Relaxed structures: Fm-3m LiF(100) on F-43m SiC(100)

5 cells of LiF(100) on 4 of SiC(100), with [031] along [01-1]; the film is strained by −1.9% and −1.9% in the plane and +1.5% along its normal. The learned potential PET-MAD placed the film on the substrate, for up to three pairs of terminations. DFT then relaxed up to 6 Å on each side of the interface, with the rest of the substrate held and the rest of the film rigid, and the same atoms of each slab alone.

The interface (36 C, 45 F, 45 Li and 36 Si atoms), relaxed in r2SCAN+rVV10:
162
Lattice="0 6.1523 0 -6.1523 0 0 0 0 51.84" pbc="T T F"
Si -4.624 1.548 6.736
Si -1.548 4.625 6.736
C -4.614 0.67 8.376
C -4.614 2.413 8.379
C -1.538 3.746 8.376
C -1.538 5.489 8.379
Si -3.078 0.002 9.316
Si 0 0.004 9.316
Si -3.076 3.081 9.316
Si -0.002 3.078 9.316
C -2.994 1.541 10.42
C -0.082 1.541 10.422
C -6.071 4.617 10.42
C -3.158 4.617 10.422
Si -4.615 1.541 11.483
Si -1.539 4.617 11.483
Si -1.538 1.54 11.553
Si -4.615 4.616 11.553
C -4.615 0.017 12.602
C -4.615 3.063 12.603
C -1.538 3.093 12.602
C -1.538 6.139 12.603
Si -3.076 0 13.688
Si 0 0 13.688
Si -3.076 3.076 13.688
Si 0 3.076 13.688
C -3.076 1.538 14.776
C 0 1.538 14.776
C -3.076 4.614 14.776
C 0 4.614 14.776
Si -4.614 1.538 15.863
Si -1.538 1.538 15.863
Si -4.614 4.614 15.863
Si -1.538 4.614 15.863
C -4.614 0 16.951
C -1.538 0 16.951
C -4.614 3.076 16.951
C -1.538 3.076 16.951
Si -3.076 0 18.039
Si 0 0 18.039
Si -3.076 3.076 18.039
Si 0 3.076 18.039
C -3.076 1.538 19.126
C 0 1.538 19.126
C -3.076 4.614 19.126
C 0 4.614 19.126
Si -4.614 1.538 20.214
Si -1.538 1.538 20.214
Si -4.614 4.614 20.214
Si -1.538 4.614 20.214
C -4.613 0.001 21.304
C -1.541 0.001 21.301
C -4.616 3.076 21.305
C -1.538 3.076 21.3
Si -3.074 0.007 22.399
Si -0.003 0.008 22.387
Si -3.073 3.069 22.391
Si -0.005 3.067 22.395
C -3.073 1.55 23.491
C -0.006 1.527 23.484
C -3.073 4.6 23.477
C -0.005 4.628 23.471
Si -4.621 1.543 24.584
Si -1.535 1.535 24.605
Si -4.621 4.611 24.56
Si -1.533 4.611 24.579
C -4.654 0.006 25.641
C -4.593 3.078 25.661
C -1.546 3.072 25.68
C -1.508 6.152 25.7
Si -3.099 5.915 26.325
Si -6.139 3.299 26.383
Li -3.085 3.06 27.055
Li -6.065 0.082 27.209
F -3.213 5.001 27.741
F -0.043 4.058 27.896
F -5.08 1.283 28.769
F -2.372 2.706 28.852
Li -1.75 4.541 28.872
F -1.44 0.202 28.979
Li -3.251 1.05 29.012
Li -0.666 1.835 29.028
Li -1.287 0.169 30.904
F -3.197 0.804 30.913
Li -5.027 1.41 30.857
F -0.685 2.083 30.926
Li -2.582 2.705 30.89
F -1.922 4.5 30.888
F -4.399 3.286 31.019
Li -0.027 3.909 31.119
Li -3.825 5.099 31.078
F -5.62 5.708 31.056
F -1.335 0.201 32.983
Li -3.169 0.83 32.988
F -5.013 1.431 33.007
Li -0.706 2.031 32.993
F -2.538 2.663 32.983
Li -4.386 3.253 33.001
F -0.098 3.889 33.026
Li -1.935 4.507 33.018
F -3.766 5.122 33.011
Li -5.63 5.759 33.006
Li -1.32 0.201 35.022
F -3.166 0.817 35.022
Li -5.012 1.432 35.022
F -0.705 2.047 35.022
Li -2.551 2.662 35.022
F -4.396 3.278 35.022
Li -0.09 3.893 35.022
F -1.936 4.508 35.022
Li -3.781 5.123 35.022
F -5.627 5.739 35.022
F -1.32 0.201 37.035
Li -3.166 0.817 37.035
F -5.012 1.432 37.035
Li -0.705 2.047 37.035
F -2.551 2.662 37.035
Li -4.396 3.278 37.035
F -0.09 3.893 37.035
Li -1.936 4.508 37.035
F -3.781 5.123 37.035
Li -5.627 5.739 37.035
Li -1.32 0.201 39.049
F -3.166 0.817 39.049
Li -5.012 1.432 39.049
F -0.705 2.047 39.049
Li -2.551 2.662 39.049
F -4.396 3.278 39.049
Li -0.09 3.893 39.049
F -1.936 4.508 39.049
Li -3.781 5.123 39.049
F -5.627 5.739 39.049
F -1.32 0.201 41.063
Li -3.166 0.817 41.063
F -5.012 1.432 41.063
Li -0.705 2.047 41.063
F -2.551 2.662 41.063
Li -4.396 3.278 41.063
F -0.09 3.893 41.063
Li -1.936 4.508 41.063
F -3.781 5.123 41.063
Li -5.627 5.739 41.063
Li -1.317 0.202 43.089
F -3.164 0.817 43.081
Li -5.008 1.432 43.089
F -0.703 2.047 43.081
Li -2.548 2.662 43.089
F -4.394 3.277 43.081
Li -0.087 3.893 43.089
F -1.933 4.508 43.081
Li -3.778 5.123 43.089
F -5.625 5.739 43.081
Li -3.164 0.814 45.049
Li -0.703 2.045 45.049
Li -4.394 3.275 45.049
Li -1.933 4.505 45.049
Li -5.625 5.736 45.049
F -1.317 0.202 45.13
F -5.009 1.432 45.13
F -2.548 2.663 45.13
F -0.087 3.893 45.13
F -3.778 5.124 45.13

The strained slab of Fm-3m LiF(100) alone (45 F and 45 Li atoms), relaxed in r2SCAN+rVV10:
90
Lattice="0 6.1523 0 -6.1523 0 0 0 0 30.24" pbc="T T F"
F -1.332 0.206 7.039
F -5.023 1.437 7.039
F -2.562 2.667 7.039
F -0.101 3.897 7.039
F -3.793 5.128 7.039
Li -3.177 0.82 7.098
Li -0.716 2.05 7.098
Li -4.408 3.281 7.098
Li -1.947 4.511 7.098
Li -5.638 5.742 7.098
Li -1.333 0.205 9.066
F -3.178 0.822 9.079
Li -5.024 1.436 9.066
F -0.717 2.052 9.079
Li -2.563 2.666 9.066
F -4.408 3.283 9.079
Li -0.102 3.897 9.066
F -1.947 4.513 9.079
Li -3.794 5.127 9.066
F -5.639 5.743 9.079
F -1.333 0.207 11.091
Li -3.179 0.821 11.092
F -5.024 1.437 11.091
Li -0.718 2.052 11.092
F -2.563 2.668 11.091
Li -4.409 3.282 11.092
F -0.102 3.898 11.091
Li -1.948 4.513 11.092
F -3.793 5.128 11.091
Li -5.64 5.743 11.092
Li -1.333 0.207 13.108
F -3.179 0.822 13.108
Li -5.025 1.438 13.108
F -0.718 2.053 13.108
Li -2.564 2.668 13.108
F -4.409 3.283 13.108
Li -0.103 3.899 13.108
F -1.948 4.514 13.108
Li -3.794 5.129 13.108
F -5.64 5.744 13.108
F -1.333 0.207 15.121
Li -3.179 0.822 15.121
F -5.025 1.438 15.121
Li -0.718 2.053 15.121
F -2.564 2.668 15.121
Li -4.409 3.283 15.121
F -0.103 3.899 15.121
Li -1.948 4.514 15.121
F -3.794 5.129 15.121
Li -5.64 5.744 15.121
Li -1.333 0.207 17.135
F -3.179 0.822 17.135
Li -5.025 1.438 17.135
F -0.718 2.053 17.135
Li -2.564 2.668 17.135
F -4.409 3.283 17.135
Li -0.103 3.899 17.135
F -1.948 4.514 17.135
Li -3.794 5.129 17.135
F -5.64 5.744 17.135
F -1.333 0.207 19.149
Li -3.179 0.822 19.149
F -5.025 1.438 19.149
Li -0.718 2.053 19.149
F -2.564 2.668 19.149
Li -4.409 3.283 19.149
F -0.103 3.899 19.149
Li -1.948 4.514 19.149
F -3.794 5.129 19.149
Li -5.64 5.744 19.149
Li -1.33 0.207 21.175
F -3.177 0.822 21.167
Li -5.021 1.438 21.175
F -0.716 2.053 21.167
Li -2.561 2.668 21.175
F -4.407 3.283 21.167
Li -0.1 3.899 21.175
F -1.946 4.514 21.167
Li -3.791 5.129 21.175
F -5.638 5.744 21.167
Li -3.176 0.82 23.135
Li -0.716 2.05 23.135
Li -4.407 3.281 23.135
Li -1.946 4.511 23.135
Li -5.638 5.742 23.135
F -1.33 0.208 23.217
F -5.022 1.438 23.217
F -2.561 2.668 23.217
F -0.1 3.899 23.217
F -3.791 5.13 23.217

The interface (36 C, 45 F, 45 Li and 36 Si atoms), relaxed in r2SCAN+rVV10:
162
Lattice="0 6.1523 0 -6.1523 0 0 0 0 51.2" pbc="T T F"
C -4.616 0.035 6.583
C -1.54 3.111 6.583
Si -5.89 0.003 7.742
Si -3.343 0.005 7.741
Si -2.813 3.08 7.742
Si -0.267 3.081 7.741
C -3.073 1.54 8.791
C -0.004 1.541 8.791
C -6.149 4.617 8.791
C -3.08 4.617 8.791
Si -1.538 1.529 9.892
Si -4.614 1.551 9.89
Si -4.614 4.606 9.892
Si -1.538 4.627 9.89
C -4.616 0.002 10.964
C -1.538 0.002 10.97
C -4.614 3.078 10.97
C -1.54 3.078 10.964
Si -3.078 0 12.06
Si 0 0 12.062
Si -3.076 3.077 12.062
Si -0.002 3.076 12.06
C -3.076 1.538 13.14
C 0 1.538 13.14
C -3.076 4.614 13.14
C 0 4.614 13.14
Si -4.614 1.538 14.227
Si -1.538 1.538 14.227
Si -4.614 4.614 14.227
Si -1.538 4.614 14.227
C -4.614 0 15.315
C -1.538 0 15.315
C -4.614 3.076 15.315
C -1.538 3.076 15.315
Si -3.076 0 16.402
Si 0 0 16.402
Si -3.076 3.076 16.402
Si 0 3.076 16.402
C -3.076 1.538 17.49
C 0 1.538 17.49
C -3.076 4.614 17.49
C 0 4.614 17.49
Si -4.614 1.538 18.578
Si -1.538 1.538 18.578
Si -4.614 4.614 18.578
Si -1.538 4.614 18.578
C -4.614 0 19.665
C -1.538 0 19.665
C -4.614 3.076 19.665
C -1.538 3.076 19.665
Si -6.15 0.008 20.752
Si -3.08 0.006 20.755
Si -6.15 3.07 20.752
Si -3.08 3.072 20.755
C -3.085 1.54 21.848
C -0.001 1.539 21.841
C -6.146 4.615 21.839
C -3.082 4.615 21.838
Si -1.538 1.54 22.928
Si -4.616 4.617 22.938
Si -1.537 4.615 22.907
Si -4.626 1.54 22.951
C -4.634 0.02 24.041
C -1.543 0.013 23.995
C -4.628 3.062 24.039
C -1.536 3.066 24.002
Si -3.067 3.365 25.023
Si -3.07 5.865 25.019
Si -0.038 3.183 25.159
Si -0.051 6.056 25.155
C -0.302 1.544 26.166
C -3.061 4.616 26.193
F -5.54 1.499 27.439
Li -1.516 2.027 28.052
Li -2.603 4.454 28.305
Li -5.004 3.354 28.374
F -1.909 0.181 28.512
Li -3.715 0.693 28.454
F -3.286 2.557 28.461
F -0.745 3.742 28.455
Li -0.222 5.539 28.456
F -4.537 5.17 28.558
Li -3.213 2.604 30.426
F -5.091 3.184 30.44
Li -0.79 3.797 30.433
Li -1.994 0.157 30.458
F -3.883 0.779 30.462
F -1.366 1.976 30.52
F -2.62 4.451 30.462
Li -4.465 5.065 30.475
F -0.157 5.7 30.475
Li -5.714 1.38 30.66
F -2.012 0.141 32.5
Li -3.841 0.757 32.506
F -5.697 1.371 32.533
Li -1.411 1.996 32.503
F -3.246 2.606 32.496
Li -5.08 3.231 32.503
F -0.774 3.833 32.497
Li -2.621 4.447 32.474
F -4.472 5.066 32.488
Li -0.174 5.663 32.505
Li -2.01 0.142 34.517
F -3.856 0.758 34.517
Li -5.701 1.373 34.517
F -1.395 1.988 34.517
Li -3.24 2.603 34.517
F -5.086 3.219 34.517
Li -0.779 3.834 34.517
F -2.625 4.449 34.517
Li -4.471 5.064 34.517
F -0.164 5.68 34.517
F -2.01 0.142 36.531
Li -3.856 0.758 36.531
F -5.701 1.373 36.531
Li -1.395 1.988 36.531
F -3.24 2.603 36.531
Li -5.086 3.219 36.531
F -0.779 3.834 36.531
Li -2.625 4.449 36.531
F -4.471 5.064 36.531
Li -0.164 5.68 36.531
Li -2.01 0.142 38.544
F -3.856 0.758 38.544
Li -5.701 1.373 38.544
F -1.395 1.988 38.544
Li -3.24 2.603 38.544
F -5.086 3.219 38.544
Li -0.779 3.834 38.544
F -2.625 4.449 38.544
Li -4.471 5.064 38.544
F -0.164 5.68 38.544
F -2.01 0.142 40.558
Li -3.856 0.758 40.558
F -5.701 1.373 40.558
Li -1.395 1.988 40.558
F -3.24 2.603 40.558
Li -5.086 3.219 40.558
F -0.779 3.834 40.558
Li -2.625 4.449 40.558
F -4.471 5.064 40.558
Li -0.164 5.68 40.558
Li -2.007 0.143 42.584
F -3.854 0.758 42.576
Li -5.698 1.373 42.584
F -1.393 1.988 42.576
Li -3.237 2.603 42.584
F -5.084 3.219 42.576
Li -0.776 3.834 42.584
F -2.623 4.449 42.576
Li -4.468 5.064 42.584
F -0.162 5.68 42.576
Li -3.853 0.755 44.544
Li -1.392 1.986 44.544
Li -5.084 3.216 44.544
Li -2.623 4.447 44.544
Li -0.162 5.677 44.544
F -2.007 0.143 44.626
F -5.699 1.373 44.626
F -3.238 2.604 44.626
F -0.777 3.834 44.626
F -4.468 5.065 44.626
